Relaxed structures: FrNS3

In FrNS3, every Fr atom was replaced by K, Rb or Cs. Each began in the structure of FrNS3, and the atoms and the lattice relaxed within its symmetry.

FrNS3 (R3m), relaxed in r2SCAN:
{"group": "R3m", "cell": {"a": 7.374, "c": 9.705}, "sites": [["Fr", "3a", 0, 0, 0.0734], ["N", "3a", 0, 0, 0.436], ["S", "9b", 0.0707, 0.5354, 0.0992]]}

FrNS3 (R3m), relaxed in PBEsol:
{"group": "R3m", "cell": {"a": 7.233, "c": 9.287}, "sites": [["Fr", "3a", 0, 0, 0.0731], ["N", "3a", 0, 0, 0.4367], ["S", "9b", 0.0656, 0.5328, 0.099]]}

KNS3 (R3m), relaxed in PBEsol:
{"group": "R3m", "cell": {"a": 6.5, "c": 9.232}, "sites": [["K", "3a", 0, 0, 0.0899], ["N", "3a", 0, 0, 0.4302], ["S", "9b", 0.0354, 0.5177, 0.0956]]}

KNS3 (R3m), relaxed in HSE06:
{"group": "R3m", "cell": {"a": 6.703, "c": 10.483}, "sites": [["K", "3a", 0, 0, 0.108], ["N", "3a", 0, 0, 0.4257], ["S", "9b", 0.0465, 0.5232, 0.0911]]}

RbNS3 (R3m), relaxed in r2SCAN:
{"group": "R3m", "cell": {"a": 6.861, "c": 9.632}, "sites": [["N", "3a", 0, 0, 0.4326], ["Rb", "3a", 0, 0, 0.0842], ["S", "9b", 0.051, 0.5255, 0.0967]]}

RbNS3 (R3m), relaxed in PBEsol:
{"group": "R3m", "cell": {"a": 6.753, "c": 9.268}, "sites": [["N", "3a", 0, 0, 0.4323], ["Rb", "3a", 0, 0, 0.0852], ["S", "9b", 0.0464, 0.5232, 0.0965]]}

RbNS3 (R3m), relaxed in HSE06 (doubtful: it relaxed to a cell whose proportions differ from the given one's by over 8%):
{"group": "R3m", "cell": {"a": 6.95, "c": 10.596}, "sites": [["N", "3a", 0, 0, 0.4262], ["Rb", "3a", 0, 0, 0.1076], ["S", "9b", 0.0565, 0.5282, 0.0911]]}

CsNS3 (R3m), relaxed in PBEsol (doubtful: two programs disagree under PBEsol):
{"group": "R3m", "cell": {"a": 7.088, "c": 9.245}, "sites": [["Cs", "3a", 0, 0, 0.0776], ["N", "3a", 0, 0, 0.4353], ["S", "9b", 0.0601, 0.53, 0.098]]}

CsNS3 (R3m), held on the lattice of FrNS3, relaxed in r2SCAN (doubtful: two programs disagree under PBEsol):
{"group": "R3m", "cell": {"a": 7.38, "c": 9.702}, "sites": [["Cs", "3a", 0, 0, 0.0814], ["N", "3a", 0, 0, 0.4341], ["S", "9b", 0.0708, 0.5354, 0.0971]]}

CsNS3 (R3m), held on the lattice of FrNS3, relaxed in PBEsol (doubtful: two programs disagree under PBEsol):
{"group": "R3m", "cell": {"a": 7.234, "c": 9.3}, "sites": [["Cs", "3a", 0, 0, 0.08], ["N", "3a", 0, 0, 0.4349], ["S", "9b", 0.0655, 0.5328, 0.0973]]}

CsNS3 (R3m), held on the lattice of FrNS3, relaxed in HSE06:
{"group": "R3m", "cell": {"a": 7.436, "c": 10.503}, "sites": [["Cs", "3a", 0, 0, 0.0988], ["N", "3a", 0, 0, 0.429], ["S", "9b", 0.0745, 0.5373, 0.093]]}
